Relaxed point defects in Ga2Ti2O7 (P21/c)

Each is one defect in a periodic cell, named by the atoms that it adds and removes. Nearby atoms may have rearranged, and its site needn't be the most stable one. Unless it was free, the lattice is the bulk crystal's, which may come from another functional.

N in place of one O atom (Ga16NO55Ti16, atomic moments summing to 0.7 μB), loosely relaxed in r2SCAN:
88
Lattice="-1.7323 0 10.7679 9.5487 0 5.4843 -0.8662 9.8133 5.384" pbc="T T T"
O 0.217 2.208 1.846
O 3.334 0.011 1.954
O 1.064 0.012 3.415
Ga 1.163 1.837 3.527
O -0.234 2.68 4.571
O 4.975 2.673 4.618
O 2.869 4.9 4.715
O 2.141 2.132 5.253
O 1.329 7.688 5.586
Ga 0.757 3.069 6.236
O 0.613 4.896 6.173
Ti 3.34 1.147 6.341
Ga 5.937 3.087 6.286
Ti 8.506 1.181 6.423
Ti -0.274 6.071 7.135
O -0.627 2.157 7.244
Ti 4.916 6.071 7.211
O 2.437 0.006 7.332
O 4.531 2.214 7.303
Ga 2.31 8.001 7.28
O 7.635 0.001 7.393
O 1.701 2.763 7.964
O 6.886 2.758 8.009
O 3.898 4.917 8.138
O 8.975 4.844 8.18
O 0.926 7.036 8.231
O 6.135 7.056 8.285
O 5.421 0.007 8.912
Ga 0.321 1.792 8.927
O 3.297 7.6 8.936
Ga 5.496 1.828 8.977
Ti 2.883 3.753 9.056
Ti 8.018 3.713 9.177
Ti -0.683 8.659 9.779
O -1.058 2.724 9.923
Ti 4.521 8.662 9.879
O 4.12 2.712 10.003
O 1.96 4.903 10.02
Ga 1.893 6.737 9.951
Ga 7.091 6.735 9.999
O 7.139 4.911 10.131
O 1.277 2.128 10.65
O 6.507 2.183 10.682
O -1.717 9.798 10.715
O 3.498 9.797 10.818
O 0.537 7.746 10.86
O 5.721 7.698 10.965
Ga -0.108 3.08 11.611
O -0.27 4.913 11.627
O 2.837 7.097 11.638
Ti 2.494 1.149 11.719
Ti 7.701 1.148 11.744
Ga 5.104 3.106 11.67
O 4.918 4.929 11.657
O 8.087 7.156 11.65
Ti -1.282 6.01 12.56
Ti 4.013 6.065 12.649
Ga 1.432 7.991 12.636
O 6.783 0.011 12.727
O 3.716 2.189 12.668
Ga 6.653 7.987 12.689
O 0.819 2.79 13.35
O 6.047 2.795 13.396
O 3.013 4.872 13.547
O 8.229 4.912 13.515
N 0.078 6.972 13.622
O 5.26 7.063 13.673
O 4.564 0.01 14.302
O 2.478 7.559 14.308
O 7.639 7.58 14.343
O -0.662 9.761 14.306
Ga 4.657 1.841 14.354
Ti 1.996 3.735 14.482
Ti 7.244 3.766 14.481
Ti 3.65 8.647 15.251
Ti -1.624 8.655 15.291
Ga 1.012 6.736 15.363
Ga 6.225 6.747 15.377
O 6.348 4.921 15.466
O 5.603 2.167 16.086
O 2.599 9.799 16.148
O 7.75 0.043 16.205
O 4.83 7.68 16.359
O 4.077 4.914 17.002
O 1.975 7.13 17.022
O 7.177 7.135 17.051
Ga 5.776 8 18.074
O 6.798 7.569 19.729

N in place of one O atom (Ga16NO55Ti16, charge +2, atomic moments summing to 0.7 μB), loosely relaxed in r2SCAN:
88
Lattice="-1.7323 0 10.7679 9.5487 0 5.4843 -0.8662 9.8133 5.384" pbc="T T T"
O -0.02 0.047 0.178
O 0.209 2.267 1.89
N 1.606 0.088 3.173
Ga 1.201 1.962 3.561
O 2.752 4.844 4.508
O 4.992 2.677 4.596
O -0.184 2.791 4.575
O -0.428 0.109 4.879
O 2.181 2.182 5.252
O 1.336 7.67 5.553
Ti 3.379 1.115 6.272
Ga 5.966 3.01 6.288
Ga 0.843 3.141 6.264
O 0.726 4.972 6.269
Ti 8.443 1.179 6.545
O -0.538 2.102 7.133
Ti 5.023 6.026 7.143
O 2.42 0.007 7.231
Ti -0.317 6.066 7.173
Ga 2.338 7.892 7.201
O 4.621 2.067 7.295
O 1.74 9.741 7.679
O 6.971 2.667 7.98
O 1.737 2.779 8
O 3.98 4.893 8.076
O 9.08 4.939 8.178
O 0.833 7.144 8.286
O 6.09 7.102 8.294
Ga 0.329 1.806 8.866
O 3.274 7.62 8.876
Ga 5.542 1.767 8.997
Ti 2.97 3.768 9.037
Ti 8.063 3.765 9.094
O 5.01 0.058 9.445
Ti -0.465 8.49 9.549
Ti 4.578 8.649 9.772
O -1.042 2.723 9.852
O 4.198 2.737 9.985
O 2.03 4.915 9.995
O 7.143 4.936 10.019
Ga 1.955 6.73 9.986
Ga 7.079 6.761 9.985
O 6.626 2.203 10.622
O 1.253 2.085 10.696
O 3.495 9.788 10.653
O 0.52 7.702 10.876
O 5.709 7.725 10.958
Ti 7.966 1.127 11.435
Ga -0.198 3.109 11.54
Ga 5.167 3.077 11.625
O -0.239 4.92 11.554
O 4.974 4.908 11.612
O 2.833 7.112 11.683
O 8.074 7.142 11.653
Ti 2.169 1.311 12.064
Ti -1.196 6.068 12.497
O 3.627 2.237 12.633
Ti 4.114 6.078 12.589
Ga 1.441 7.999 12.68
Ga 6.659 7.977 12.69
O 6.681 9.803 12.913
O 0.969 2.668 13.251
O 5.979 2.78 13.375
O 8.176 4.828 13.398
O 3.121 4.976 13.602
O 0.03 7.03 13.556
O 5.315 7.047 13.666
O 4.6 0.003 14.157
Ga 4.662 1.827 14.339
O 7.695 7.504 14.345
O -0.702 9.805 14.348
Ti 7.207 3.743 14.438
Ti 2.084 3.763 14.394
O 2.289 7.72 14.439
Ga 0.897 6.672 15.292
Ti -1.652 8.705 15.325
O 6.365 4.912 15.43
Ga 6.146 6.741 15.402
Ti 3.262 8.651 15.706
O 5.607 2.063 16.082
O 4.661 7.582 16.434
O 1.997 9.55 16.855
O 4.202 4.832 17.008
O 1.96 6.97 16.962
O 7.116 7.114 17.039
O 6.167 9.787 17.742
Ga 5.767 8.027 18.067
O 6.698 7.726 19.765

La in place of one Ti atom (Ga16LaO56Ti15, charge -1), loosely relaxed in r2SCAN:
88
Lattice="-1.7323 0 10.7679 9.5487 0 5.4843 -0.8662 9.8133 5.384" pbc="T T T"
O 0.36 2.004 1.781
Ga 1.181 1.746 3.531
O 6.218 0.037 3.594
O -0.12 2.823 4.453
O 2.753 4.881 4.586
O 4.958 2.597 4.705
O 2.154 2.128 5.256
O 1.344 7.755 5.632
Ga 0.757 3.139 6.161
O 0.627 4.966 6.19
Ti 8.615 1.092 6.287
Ga 5.964 3.034 6.348
Ti 3.29 1.165 6.412
Ti 5.088 6.084 7.07
O -0.647 2.342 7.222
Ti -0.314 6.105 7.153
O 7.639 0.002 7.269
O 4.416 2.286 7.387
Ga 2.291 7.944 7.36
O 2.448 9.767 7.457
O 8.479 4.541 7.845
O 1.755 2.764 7.878
O 6.772 2.608 8.055
O 4.214 4.953 8.144
O 6.161 7.108 8.25
O 0.902 6.986 8.273
O 0.101 0.081 8.713
Ga 0.354 1.883 8.865
Ti 3.061 3.755 8.866
O 0.155 9.741 9.044
Ga 5.428 1.776 9.05
O 3.206 7.628 9.061
Ti 7.893 3.659 9.191
O 2.092 4.887 9.768
O -1.032 2.756 9.903
Ti 4.456 8.681 9.945
O 4.076 2.701 10.035
Ga 1.796 6.683 10.023
Ga 7.086 6.762 9.966
Ti -0.891 8.685 10.005
O 7.145 4.957 10.163
O 1.264 1.93 10.628
O 6.463 2.285 10.733
O 8.589 0.293 10.793
O 5.696 7.696 10.944
O 0.388 7.646 10.996
O 3.519 9.79 10.999
Ga 0.008 2.959 11.614
O 4.809 4.974 11.637
O 8.061 7.147 11.633
Ga 5.035 3.165 11.706
O 0.297 4.704 11.686
O 2.707 7.016 11.722
Ti 2.437 1.113 11.836
Ti 7.616 1.302 11.856
La -1.268 5.972 12.44
Ga 6.654 7.988 12.639
O 3.736 2.164 12.7
Ti 3.947 6.048 12.726
Ga 1.386 7.991 12.731
O 6.646 0.154 12.802
O 1.56 9.808 12.793
O 0.956 2.568 13.39
O 6 2.944 13.467
O 8.171 4.939 13.511
O 3.128 4.773 13.686
O 5.286 7.036 13.661
O 0.032 7.328 13.875
O 2.503 7.471 14.335
O 7.643 7.669 14.297
Ga 4.673 1.861 14.394
O 4.548 9.772 14.401
Ti 1.993 3.654 14.522
Ti 7.251 3.845 14.582
Ti -1.464 8.619 15.084
Ti 3.557 8.625 15.319
Ga 0.986 6.725 15.418
Ga 6.187 6.872 15.363
O 6.666 5.117 15.697
O 5.682 2.216 16.08
O 2.506 9.758 16.212
O 4.649 7.572 16.417
O 4.137 4.848 16.84
O 7.114 7.679 16.836
O 1.933 7.053 17.073
Ga 5.739 8.152 18.067
O 6.794 7.561 19.662
O 6.928 9.731 21.449

La in place of one Ti atom (Ga16LaO56Ti15, charge +1), loosely relaxed in r2SCAN:
88
Lattice="-1.7323 0 10.7679 9.5487 0 5.4843 -0.8662 9.8133 5.384" pbc="T T T"
O 0.494 1.463 1.806
O 3.228 0.07 2.025
Ga 1.329 1.569 3.576
O -0.025 2.689 4.446
O 2.718 4.944 4.633
O 4.983 2.691 4.725
O 2.295 2.19 5.305
O 1.327 7.79 5.623
Ti 8.613 0.976 6.219
Ga 0.851 3.094 6.185
Ti 3.497 1.135 6.338
O 0.536 4.889 6.292
Ga 5.994 3.072 6.371
O 3.593 7.031 6.414
O 5.572 4.858 6.611
O -0.55 2.16 7.13
O 2.534 0.041 7.328
Ti -0.382 5.988 7.298
Ga 2.191 8.047 7.343
O 4.581 2.209 7.382
Ti 4.677 6.045 7.536
O 6.971 2.639 8.021
O 1.661 2.895 8.053
O 0.909 6.971 8.297
O 6 7.209 8.283
O 3.562 4.989 8.614
Ti 8.417 3.552 8.732
O 0.32 0.117 8.905
Ga 0.224 1.921 8.897
O 3.224 7.667 9.012
O 5.454 0.071 9.066
Ga 5.505 1.896 9.057
O 7.848 5.125 9.274
O 0.414 9.604 9.341
Ti 2.642 3.664 9.393
Ga 7.209 6.777 9.843
Ti 4.626 8.658 9.822
O -1.158 2.635 10.017
Ga 1.756 6.908 10.033
Ti -0.958 8.653 9.989
O 3.997 2.619 10.081
O 1.471 4.97 10.318
O 8.394 0.293 10.376
O 1.316 2.25 10.649
O 6.435 2.457 10.724
O 5.767 7.597 10.857
O 3.694 9.75 10.897
O 0.284 7.605 11.103
O 0.442 4.767 11.338
O 4.737 4.971 11.541
Ti 7.655 1.331 11.616
O 8.02 6.887 11.609
Ga -0.21 2.936 11.744
O 2.704 7.095 11.708
Ti 2.428 1.176 11.773
Ga 5.006 3.169 11.759
La -1.326 6.127 12.446
O 6.718 9.715 12.532
O 6.704 0.229 12.607
Ga 6.661 7.886 12.561
O 3.688 2.17 12.726
O -1.712 3.914 12.65
Ti 3.912 6.054 12.679
Ga 1.397 8.055 12.778
O 0.839 2.716 13.407
O 5.904 3.074 13.529
O 3.016 4.813 13.624
O 5.278 7.005 13.604
O 8.183 4.796 13.752
O 0.025 7.331 13.883
O 7.697 7.576 14.217
O 4.661 0.081 14.32
Ga 4.645 1.905 14.421
O 2.488 7.519 14.356
Ti 1.937 3.711 14.573
Ti 7.088 3.814 14.784
Ti -1.429 8.622 15.039
Ga 6.148 6.915 15.314
Ti 3.574 8.716 15.292
Ga 1.015 6.783 15.459
O 6.482 5.165 15.823
O 5.719 2.307 16.092
O 2.444 9.734 16.228
O 4.679 7.674 16.353
O 7.12 7.735 16.776
Ga 5.609 8.23 17.98
O 6.786 7.663 19.475
O 6.79 9.59 21.29

La in place of one Ti atom (Ga16LaO56Ti15, charge +3), loosely relaxed in r2SCAN:
88
Lattice="-1.7323 0 10.7679 9.5487 0 5.4843 -0.8662 9.8133 5.384" pbc="T T T"
O 0.212 0.157 0.354
O 0.227 2.56 1.839
O 1.171 0.199 3.273
Ga 1.376 2.012 3.422
O -0.033 2.895 4.407
O 2.251 2.199 5.22
O 4.463 0.066 5.269
O 1.341 7.681 5.488
Ga 6.126 3.273 6.129
Ga 0.807 3.083 6.17
Ti 3.456 1.194 6.306
O 3.591 7.017 6.378
Ti 8.558 1.289 6.624
O 0.316 4.796 6.658
O 5.375 4.813 6.836
O -0.544 2.026 7.068
O 4.777 2.143 7.183
Ga 2.166 8.006 7.229
Ti -0.61 5.986 7.53
O 7.783 0.022 7.584
Ti 4.448 6.004 7.671
O 7.164 2.715 7.79
O 1.755 2.659 7.93
O 0.773 7.096 8.288
Ti 8.491 3.826 8.611
O 5.688 7.045 8.728
Ga 0.282 1.664 8.813
Ga 5.657 1.838 8.847
O 3.149 5.146 8.754
O 3.117 7.674 8.932
Ti 2.563 3.488 9.371
Ti -0.351 8.63 9.513
O 7.588 4.962 9.597
O -0.934 2.734 9.874
O 4.172 2.712 9.909
Ga 1.878 6.442 9.922
Ti 4.408 8.465 9.968
Ga 6.977 6.574 10.178
O 1.345 4.633 10.418
O 1.439 2.08 10.452
O 6.567 2.062 10.593
O -1.427 9.537 10.719
O 0.616 7.695 10.855
O 5.623 7.623 11.219
Ga 0.018 3.515 11.442
Ti 7.858 1.017 11.517
O 5.307 4.861 11.497
O 3.02 7.037 11.471
Ti 2.551 1.083 11.622
Ga 5.215 2.998 11.593
O -1.135 5.116 11.639
O 8.003 7.026 11.776
Ti 4.33 6.043 12.418
La -1.437 7.568 12.406
O 1.582 0.009 12.598
O 3.763 2.13 12.598
Ga 1.758 7.933 12.647
O 1.768 9.775 12.659
O -1.982 5.204 12.827
Ga 6.662 8.049 12.844
O 0.93 3.002 13.141
O 3.256 4.924 13.314
O 6.084 2.62 13.371
O 0.382 7.076 13.587
O 5.34 6.954 13.763
O 7.634 4.985 14
O -0.911 9.646 14.213
Ga 4.627 1.697 14.29
Ti 2.183 3.858 14.303
O 4.724 9.794 14.346
O 7.804 7.466 14.385
O 2.685 7.584 14.37
Ti 6.972 3.396 14.776
Ga 6.408 6.141 15.084
O 3.415 2.787 15.285
O 1.293 4.947 15.339
Ga 1.122 6.795 15.313
Ti 3.864 8.612 15.312
Ti -1.752 8.693 15.486
O 5.8 4.483 15.756
O 5.796 1.974 15.947
O 2.768 9.688 16.222
O 6.08 7.369 16.51
O 4.702 7.672 16.9
O 6.157 9.743 17.998
Ga 4.992 8.513 18.727
O 3.77 9.632 19.62
O 6.426 7.817 19.906

La in place of one Ti atom (Ga16LaO56Ti15, atomic moments summing to 0.9 μB), loosely relaxed in r2SCAN:
88
Lattice="-1.7323 0 10.7679 9.5487 0 5.4843 -0.8662 9.8133 5.384" pbc="T T T"
O 0.514 1.45 1.808
O 3.255 0.048 2.047
Ga 1.278 1.585 3.606
O -0.092 2.648 4.505
O 2.754 4.956 4.645
O 4.947 2.66 4.709
O 2.246 2.186 5.321
O 1.323 7.795 5.639
Ti 8.63 0.993 6.207
Ga 0.812 3.095 6.221
O 0.52 4.904 6.239
Ti 3.45 1.146 6.345
Ga 5.973 3.051 6.347
O 5.766 4.882 6.339
O 3.624 7.08 6.376
O -0.576 2.167 7.185
O 2.485 0.037 7.314
Ti -0.38 5.996 7.277
Ti 4.884 6.07 7.295
O 4.506 2.258 7.381
Ga 2.214 8.025 7.368
O 6.879 2.632 8.021
O 1.646 2.927 8.044
O 3.908 4.966 8.347
O 0.902 6.954 8.292
O 6.052 7.219 8.257
O 0.286 0.114 8.878
Ga 0.263 1.933 8.948
Ti 8.271 3.533 8.858
O 5.431 0.071 9.044
O 3.19 7.682 9.045
Ga 5.454 1.896 9.061
Ti 2.826 3.799 9.188
O 0.388 9.608 9.335
O 7.7 5.107 9.402
Ti 4.572 8.672 9.842
Ga 7.174 6.805 9.875
O -1.204 2.596 10.026
Ti -0.929 8.617 10.013
O 4.018 2.678 10.088
Ga 1.78 6.813 10.052
O 1.905 4.963 10.193
O 8.409 0.241 10.455
O 1.235 2.14 10.688
O 6.458 2.446 10.722
O 5.753 7.643 10.872
O 3.702 9.784 10.944
O 0.3 7.56 11.102
O 0.191 4.706 11.467
Ti 7.666 1.329 11.646
O 4.84 5.008 11.565
O 8.009 6.929 11.63
Ga 5.008 3.19 11.747
O 2.735 7.135 11.734
Ti 2.41 1.18 11.787
Ga -0.224 2.912 11.77
La -1.371 6.049 12.487
O 6.697 0.237 12.642
Ga 6.658 7.923 12.585
O 6.75 9.747 12.561
O 3.671 2.21 12.722
Ti 3.937 6.066 12.665
O -1.919 3.859 12.767
Ga 1.376 8.042 12.769
O 0.811 2.718 13.454
O 5.907 3.053 13.519
O 3.041 4.832 13.62
O 5.266 7.043 13.625
O 8.193 4.781 13.705
O 0.003 7.321 13.883
O 7.688 7.578 14.238
O 4.59 0.07 14.29
Ga 4.631 1.895 14.402
O 2.46 7.552 14.365
Ti 1.95 3.726 14.553
Ti 7.113 3.802 14.753
Ti -1.429 8.621 15.045
Ga 6.151 6.906 15.326
Ti 3.564 8.719 15.298
Ga 0.999 6.798 15.458
O 6.535 5.159 15.791
O 5.687 2.268 16.079
O 2.469 9.779 16.218
O 4.67 7.668 16.369
O 7.114 7.698 16.807
Ga 5.652 8.24 17.996
O 6.793 7.638 19.511
O 6.77 9.584 21.282

La in place of one Ti atom (Ga16LaO56Ti15, charge +2, atomic moments summing to 0.8 μB), loosely relaxed in r2SCAN:
88
Lattice="-1.7323 0 10.7679 9.5487 0 5.4843 -0.8662 9.8133 5.384" pbc="T T T"
O 0.429 1.421 1.883
O 3.191 0.088 2.012
Ga 1.344 1.509 3.612
O 0.011 2.693 4.451
O 2.705 4.922 4.649
O 5.023 2.703 4.701
O 2.335 2.19 5.304
O 1.278 7.761 5.655
Ga 0.889 3.111 6.175
Ti 8.544 0.952 6.273
Ga 6.012 3.077 6.347
O 0.553 4.898 6.302
Ti 3.518 1.118 6.357
O 3.574 7.015 6.422
O 5.6 4.858 6.596
O -0.497 2.146 7.117
O 2.54 0.04 7.348
Ti -0.378 5.996 7.289
Ga 2.182 8.059 7.331
O 4.626 2.201 7.379
Ti 4.685 6.031 7.518
O 7.036 2.605 7.983
O 1.705 2.907 8.059
O 0.896 6.983 8.32
O 5.984 7.213 8.283
O 3.594 4.982 8.631
Ti 8.485 3.533 8.692
Ga 0.252 1.931 8.884
O 0.347 0.13 8.974
Ga 5.573 1.855 9.031
O 3.214 7.739 8.997
O 5.462 0.037 9.069
O 7.963 5.166 9.15
Ti 2.724 3.622 9.386
O 0.442 9.552 9.427
Ga 7.21 6.761 9.826
Ti 4.648 8.662 9.815
O 4.044 2.566 10.048
O -1.092 2.682 10.029
Ga 1.724 7.138 10.031
Ti -1.021 8.648 10.002
O 8.368 0.318 10.314
O 1.457 5.044 10.355
O 1.351 2.295 10.679
O 6.479 2.502 10.691
O 5.738 7.538 10.847
O 3.71 9.749 10.896
O 0.219 7.609 11.146
O 0.511 4.79 11.249
O 4.647 4.936 11.502
Ti 7.682 1.36 11.589
O 7.992 6.852 11.595
O 2.652 7.113 11.705
Ti 2.442 1.171 11.779
Ga -0.237 2.804 11.781
Ga 5.044 3.16 11.754
La -1.447 6.192 12.517
O 6.627 9.668 12.514
O 6.69 0.281 12.561
O -1.624 3.931 12.613
Ga 6.618 7.836 12.551
O 3.734 2.142 12.708
Ti 3.857 6.034 12.656
Ga 1.347 8.062 12.82
O 0.834 2.684 13.405
O 5.939 3.097 13.517
O 2.921 4.797 13.566
O 5.241 6.946 13.605
O 8.21 4.806 13.765
O -0.023 7.322 13.919
O 7.661 7.58 14.211
O 4.713 0.077 14.33
Ga 4.686 1.906 14.399
O 2.453 7.494 14.356
Ti 1.922 3.687 14.591
Ti 7.108 3.827 14.797
Ti -1.444 8.641 15.075
Ga 6.108 6.911 15.323
Ti 3.548 8.701 15.282
Ga 0.985 6.761 15.483
O 6.498 5.174 15.841
O 5.751 2.313 16.077
O 2.421 9.712 16.228
O 4.638 7.666 16.369
O 7.077 7.767 16.774
Ga 5.559 8.289 17.983
O 6.751 7.729 19.482
O 6.794 9.628 21.34

Sb in place of one Ti atom (Ga16O56SbTi15, charge +1), loosely relaxed in r2SCAN:
88
Lattice="-1.7323 0 10.7679 9.5487 0 5.4843 -0.8662 9.8133 5.384" pbc="T T T"
O 0.217 2.194 1.878
Ga 1.224 1.786 3.533
O 6.162 0.018 3.605
O -0.157 2.796 4.469
O 4.989 2.749 4.597
O 2.113 2.09 5.26
O 4.296 0.046 5.565
O 9.45 0.054 5.553
O 1.275 7.611 5.581
O 0.763 4.911 6.144
Ga 0.737 3.081 6.191
Ga 5.914 3.096 6.292
Ti 3.23 1.189 6.452
Ti 8.424 1.175 6.499
Ti -0.207 6.087 7.038
Ti 5.026 6.081 7.102
O -0.648 2.257 7.247
O 4.515 2.269 7.345
Ga 2.296 7.964 7.309
O 2.291 9.787 7.377
O 1.772 2.674 7.894
O -1.263 4.949 7.938
O 6.941 2.734 7.999
O 4.073 4.92 8.049
O 0.9 6.996 8.249
O 6.111 7.042 8.3
Ga 0.361 1.785 8.882
Ti 3.021 3.72 8.899
Ti 8.21 3.806 8.941
Ga 5.547 1.813 8.989
O 3.202 7.651 9.009
O 0.119 9.772 8.992
O -1.032 2.739 9.877
O 2.105 4.862 9.869
O 4.12 2.697 9.977
O 7.358 4.927 9.984
Ga 1.82 6.666 9.955
Ga 7.024 6.73 10.03
Ti -0.86 8.688 9.959
Ti 4.397 8.691 9.982
O 1.245 2.018 10.64
O 6.431 2.124 10.732
O 8.566 0.099 10.913
O 3.47 0.034 11.019
O 0.271 7.449 11.008
O 5.596 7.618 11.022
O 0.089 4.811 11.512
O 5.055 4.907 11.489
Ga -0.128 2.972 11.587
O 2.757 7.121 11.62
Ga 5.039 3.084 11.667
O 8.031 7.167 11.674
Ti 2.367 1.175 11.877
Ti 7.573 1.219 11.894
Sb -0.994 6.125 12.242
Ti 4.139 6.08 12.432
O 3.652 2.282 12.741
Ga 1.464 7.984 12.711
Ga 6.631 7.982 12.715
O 1.387 9.79 12.69
O 6.627 9.809 12.806
O 6.66 0.048 12.853
O 0.912 2.645 13.286
O 6.06 2.806 13.406
O 3.149 4.959 13.406
O 0.016 7.013 13.6
O 5.257 6.97 13.654
Ti 2.134 3.742 14.28
O -0.791 9.783 14.298
Ga 4.677 1.841 14.38
Ti 7.333 3.801 14.422
O 2.29 7.669 14.42
O 7.529 7.68 14.427
O 4.389 9.808 14.364
O 1.171 4.872 15.234
Ti -1.686 8.678 15.328
Ga 0.943 6.676 15.407
Ga 6.118 6.739 15.385
Ti 3.517 8.689 15.4
O 6.638 4.989 15.552
O 5.58 2.144 16.108
O 4.781 7.653 16.416
O 4.228 4.926 16.901
O 1.942 7.101 17.037
O 7.197 7.285 17.062
Ga 5.735 8.046 18.158
O 7.386 4.957 18.639
O 6.698 7.646 19.799

Sb in place of one Ti atom (Ga16O56SbTi15, charge -1), loosely relaxed in r2SCAN:
88
Lattice="-1.7323 0 10.7679 9.5487 0 5.4843 -0.8662 9.8133 5.384" pbc="T T T"
O 0.227 2.255 1.939
Ga 1.168 1.713 3.618
O -0.214 2.773 4.513
O 1.993 2.015 5.368
O 1.257 7.545 5.464
O 9.48 0.148 5.608
O 0.654 4.869 6.128
Ga 0.654 3.047 6.25
Ga 5.87 3.088 6.186
Ti 3.255 1.159 6.428
Ti 8.416 1.253 6.542
Ti -0.246 6.08 7.029
Ti 4.999 6.096 7.088
Ga 2.319 7.805 7.181
O 4.555 2.23 7.279
O 2.224 9.588 7.286
O 2.356 0.013 7.419
O 7.492 0.037 7.425
O -0.74 2.317 7.376
O 6.976 2.738 7.95
O 1.705 2.746 7.974
O 3.918 4.967 7.995
O 0.974 6.899 8.172
O 6.121 7.055 8.252
O 0.033 0.02 8.93
Ga 5.564 1.846 8.949
Ti 8.222 3.838 8.94
O 3.297 7.594 8.913
O -0.05 9.739 8.919
O 5.263 0.028 9.005
Ga 0.339 1.834 8.979
Ti 2.935 3.81 8.953
O 4.149 2.79 9.898
Ga 1.893 6.758 9.917
Ti 4.417 8.699 9.905
O -0.917 2.927 10.02
O 1.994 4.916 9.968
O 7.297 4.949 9.967
Ga 7.031 6.762 9.989
Ti -0.91 8.696 10.033
O 1.301 1.926 10.698
O 6.42 2.143 10.709
O 3.351 9.81 10.84
O 0.53 7.749 10.854
O 8.63 0.195 11.033
O 5.66 7.716 10.964
O 3.498 0.017 11.066
O 5.031 4.936 11.526
Ga 5.028 3.113 11.616
O 2.843 7.136 11.612
O 8.059 7.22 11.649
Ga 0.03 2.884 11.757
Ti 7.514 1.254 11.941
Ti 2.343 1.067 11.989
Sb -0.827 5.806 12.021
O 0.703 4.423 12.527
Ti 4.139 6.103 12.516
Ga 1.451 8.005 12.629
O 3.643 2.327 12.661
Ga 6.661 8.026 12.707
O 6.576 0.027 12.778
O -2.113 5.014 13.276
O 6.082 2.762 13.375
O 8.22 4.997 13.443
O 0.03 6.982 13.424
O 1.033 2.169 13.453
O 3.241 5.026 13.578
O 5.291 7.065 13.645
Ti 1.955 3.815 14.098
O 4.34 0.087 14.282
Ga 4.6 1.921 14.33
Ti 7.332 3.779 14.422
O 2.295 7.683 14.352
O 7.577 7.67 14.403
O 1.094 4.83 15.247
Ga 0.897 6.656 15.207
O 3.197 2.811 15.273
O 6.426 4.933 15.394
Ga 6.167 6.765 15.403
Ti -1.715 8.716 15.354
Ti 3.501 8.687 15.379
O 5.564 2.131 16.067
O 4.715 7.611 16.37
O 1.952 7.041 16.894
O 4.217 4.908 16.984
O 7.19 7.334 17.007
Ga 5.803 8.012 18.085
O 6.654 7.752 19.816

Sb in place of one Ti atom (Ga16O56SbTi15, atomic moments summing to 0.8 μB), loosely relaxed in r2SCAN:
88
Lattice="-1.7323 0 10.7679 9.5487 0 5.4843 -0.8662 9.8133 5.384" pbc="T T T"
O 0.233 2.224 1.903
O 6.158 0.044 3.588
Ga 1.194 1.756 3.571
O -0.192 2.775 4.493
O 4.973 2.782 4.555
O 2.055 2.057 5.308
O 4.251 0.032 5.492
O 1.267 7.592 5.506
O 9.494 0.115 5.572
O 0.709 4.894 6.117
Ga 0.696 3.07 6.214
Ga 5.9 3.089 6.261
Ti 3.23 1.165 6.441
Ti 8.441 1.216 6.511
Ti -0.219 6.097 7.013
Ti 5.007 6.087 7.083
Ga 2.319 7.88 7.225
O 4.523 2.244 7.311
O -0.704 2.316 7.311
O 7.51 0.026 7.42
O 2.31 9.682 7.353
O 1.749 2.696 7.917
O 6.936 2.75 7.982
O 3.994 4.939 8.021
O 0.951 6.952 8.185
O 6.109 7.039 8.274
O 0.038 0.02 8.885
Ga 0.348 1.828 8.921
Ti 2.978 3.754 8.917
O 3.267 7.605 8.945
O 0.069 9.754 8.948
O 5.267 0 8.97
Ga 5.543 1.821 8.967
Ti 8.179 3.826 8.978
O 4.133 2.734 9.944
O 2.014 4.869 9.888
Ga 1.875 6.699 9.917
Ti 4.405 8.692 9.944
O -0.944 2.889 9.952
O 7.302 4.937 10.031
Ga 7.021 6.748 10.017
Ti -0.858 8.693 9.986
O 1.275 1.955 10.66
O 6.442 2.143 10.709
O 0.419 7.559 10.9
O 3.469 0.008 10.988
O 8.641 0.155 10.978
O 5.62 7.667 11.002
O 5.027 4.926 11.492
Ga 5.049 3.102 11.642
O 2.815 7.123 11.601
Ga -0.022 2.928 11.677
O 8.041 7.204 11.663
Ti 2.376 1.112 11.913
Ti 7.566 1.242 11.899
Sb -0.962 5.96 12.137
O 0.469 4.617 12.207
Ti 4.142 6.093 12.474
Ga 1.435 7.965 12.641
O 3.678 2.269 12.696
Ga 6.646 8.012 12.711
O 1.429 9.784 12.73
O 6.613 0.061 12.795
O 1 2.38 13.372
O 6.068 2.816 13.396
O 8.252 5.003 13.427
O 3.207 4.963 13.476
O -0.03 7.033 13.51
O 5.28 7.02 13.656
Ti 2.077 3.743 14.21
O 2.293 7.639 14.348
Ga 4.664 1.873 14.358
Ti 7.341 3.816 14.415
O 7.553 7.697 14.418
O 1.119 4.836 15.206
Ga 0.902 6.657 15.276
Ti -1.691 8.709 15.311
Ti 3.503 8.667 15.349
Ga 6.152 6.778 15.408
O 6.548 4.98 15.489
O 5.58 2.146 16.093
O 4.729 7.637 16.393
O 4.213 4.915 16.93
O 1.937 7.05 16.937
O 7.172 7.351 17.045
Ga 5.747 8.045 18.129
O 7.329 5.008 18.734
O 6.646 7.723 19.819
